Relaxed surfaces of B2O3 (Cmcm)

Miller indices refer to the conventional cell with roughly a = 7.6 Å, b = 4.4 Å, c = 6.2 Å. A slab's termination, or an adsorbate's site, needn't be the most stable one. Unless it was free, the lattice is the bulk crystal's, which may come from another functional.

A (001) slab (12 B and 18 O atoms), relaxed in r2SCAN:
30
Lattice="4.3697 0 0 -2.1849 3.7902 0 0 0 28.2354" pbc="T T F"
O 3.045 0 6.525
B 3.563 1.259 6.598
O 0.549 1.444 6.627
O 2.733 2.346 6.627
B 1.378 2.531 6.598
O 1.331 0 9.596
B 0.809 1.257 9.599
O -0.549 1.442 9.602
O 1.635 2.349 9.602
B -1.376 2.533 9.599
O 3.035 0 12.611
B 3.557 1.257 12.612
O 0.545 1.442 12.612
O 2.73 2.348 12.612
B 1.372 2.533 12.612
O 1.334 0 15.624
B 0.813 1.257 15.624
O -0.545 1.442 15.624
O 1.64 2.348 15.624
B -1.372 2.533 15.624
O 3.039 0 18.639
B 3.561 1.257 18.636
O 0.549 1.442 18.633
O 2.734 2.349 18.633
B 1.376 2.533 18.636
B 0.807 1.259 21.638
O -0.549 1.444 21.609
O 1.636 2.346 21.609
B -1.378 2.531 21.638
O 1.325 0 21.711
